Relaxed structures: P63/mmc Ti2GaN(0001) on Fm-3m TiC(100)

6 cells of Ti2GaN(0001) on 5 of TiC(100), with [11-20] along [011]; the film is strained by +2.2% and −1.7% in the plane and −0.1% along its normal. The learned potential PET-MAD placed the film on the substrate, for up to three pairs of terminations. DFT then relaxed up to 6 Å on each side of the interface, with the rest of the substrate held and the rest of the film rigid, and the same atoms of each slab alone.

The interface (30 C, 12 Ga, 12 N and 54 Ti atoms), relaxed in r2SCAN+rVV10:
108
Lattice="3.0589 0 0 0 15.2945 0 0 0 38.4" pbc="T T F"
C 3.058 0 7.174
C 3.058 3.059 7.174
C 3.058 6.118 7.174
C 3.058 9.177 7.174
C 3.058 12.236 7.174
Ti 1.528 1.53 7.275
Ti 1.528 4.589 7.275
Ti 1.528 7.648 7.275
Ti 1.528 10.707 7.275
Ti 1.528 13.766 7.275
C 1.528 1.529 9.348
C 1.528 4.588 9.348
C 1.528 7.647 9.348
C 1.528 10.706 9.348
C 1.528 13.764 9.348
Ti 3.058 0.002 9.364
Ti 3.058 3.061 9.364
Ti 3.058 6.12 9.364
Ti 3.058 9.178 9.364
Ti 3.058 12.237 9.364
C 3.059 -0.001 11.501
Ti 1.528 1.532 11.509
C 3.059 3.058 11.501
Ti 1.528 4.591 11.509
C 3.059 6.117 11.501
Ti 1.528 7.649 11.509
C 3.059 9.176 11.501
Ti 1.528 10.708 11.509
C 3.059 12.235 11.501
Ti 1.528 13.767 11.509
Ti 3.058 6.108 13.631
Ti 3.058 9.191 13.632
C 1.529 1.52 13.711
Ti 3.058 3.062 13.651
C 1.529 4.583 13.661
C 1.529 7.649 13.66
C 1.529 10.715 13.665
Ti 3.058 12.24 13.658
C 1.529 13.777 13.714
Ti 3.058 15.292 13.658
Ti 1.529 7.651 15.715
Ti 1.529 1.528 15.783
Ti 1.529 4.601 15.777
C 3.058 6.14 15.799
C 3.058 9.161 15.802
Ti 1.529 10.695 15.78
Ti 1.529 13.774 15.809
C 3.059 3.052 15.857
C 3.058 12.247 15.864
C 3.059 0.007 15.968
Ti 0 6.142 17.828
Ti 0 9.157 17.845
Ti 0 3.207 17.894
Ti 3.058 12.108 17.891
C 1.529 4.65 17.985
C 1.529 10.643 17.997
Ti 0 15.289 18.089
C 1.529 7.634 18.35
C 1.529 13.736 18.605
C 1.529 1.56 18.712
Ti 1.53 4.974 20.144
Ti 1.53 10.272 20.142
Ti 0 7.658 20.184
Ti 0 2.334 20.284
Ti 0 12.974 20.291
Ti 1.53 0 20.38
N 0 5.91 21.334
N 1.53 8.518 21.338
N 1.53 3.345 21.399
N 0 11.095 21.351
N 0 0.813 21.581
N 1.53 13.612 21.555
Ti 0 4.232 22.52
Ti 1.53 6.773 22.483
Ti 0 9.338 22.493
Ti 1.53 11.859 22.545
Ti 1.53 1.71 22.632
Ti 0 14.416 22.654
Ga 0 2.513 24.715
Ga 1.529 5.062 24.715
Ga 0 7.611 24.715
Ga 1.529 10.16 24.715
Ga 0 12.71 24.715
Ga 1.529 15.259 24.715
Ti 1.53 1.672 26.846
Ti 0 4.221 26.846
Ti 1.53 6.77 26.846
Ti 0 9.319 26.846
Ti 1.53 11.868 26.846
Ti 0 14.417 26.846
N 0.002 0.827 27.998
N 1.532 3.376 27.998
N 0.002 5.925 27.998
N 1.532 8.474 27.998
N 0.002 11.023 27.998
N 1.532 13.572 27.998
Ti 0.005 2.531 29.148
Ti 1.534 5.08 29.148
Ti 0.005 7.629 29.148
Ti 1.534 10.178 29.148
Ti 0.005 12.727 29.148
Ti 1.534 15.276 29.148
Ga 1.538 1.69 31.301
Ga 0.009 4.239 31.301
Ga 1.538 6.788 31.301
Ga 0.009 9.338 31.301
Ga 1.538 11.887 31.301
Ga 0.009 14.436 31.301

The strained slab of P63/mmc Ti2GaN(0001) alone (12 Ga, 12 N and 24 Ti atoms), relaxed in r2SCAN+rVV10:
48
Lattice="3.0589 0 0 0 15.2945 0 0 0 24" pbc="T T F"
Ti 1.531 0.013 6.494
Ti 0.001 2.562 6.494
Ti 1.531 5.111 6.494
Ti 0.001 7.66 6.494
Ti 1.531 10.21 6.494
Ti 0.001 12.758 6.494
N 0.001 0.861 7.614
N 1.531 3.411 7.614
N 0.001 5.96 7.614
N 1.531 8.509 7.614
N 0.001 11.058 7.614
N 1.531 13.607 7.614
Ti 1.531 1.708 8.757
Ti 0.001 4.258 8.758
Ti 1.531 6.807 8.757
Ti 0.001 9.356 8.757
Ti 1.531 11.905 8.757
Ti 0.001 14.454 8.758
Ga 0.001 2.54 10.913
Ga 1.53 5.089 10.913
Ga 0.001 7.638 10.913
Ga 1.53 10.187 10.913
Ga 0.001 12.736 10.913
Ga 1.53 15.285 10.913
Ti 1.53 1.699 13.045
Ti 0.001 4.248 13.045
Ti 1.53 6.797 13.045
Ti 0.001 9.346 13.045
Ti 1.53 11.895 13.045
Ti 0.001 14.444 13.045
N 0.003 0.854 14.196
N 1.532 3.403 14.196
N 0.003 5.952 14.196
N 1.532 8.501 14.196
N 0.003 11.05 14.196
N 1.532 13.599 14.196
Ti 1.535 0.008 15.346
Ti 0.005 2.558 15.346
Ti 1.535 5.107 15.346
Ti 0.005 7.656 15.346
Ti 1.535 10.205 15.346
Ti 0.005 12.754 15.346
Ga 1.539 1.717 17.499
Ga 0.01 4.266 17.499
Ga 1.539 6.815 17.499
Ga 0.01 9.364 17.499
Ga 1.539 11.913 17.499
Ga 0.01 14.463 17.499
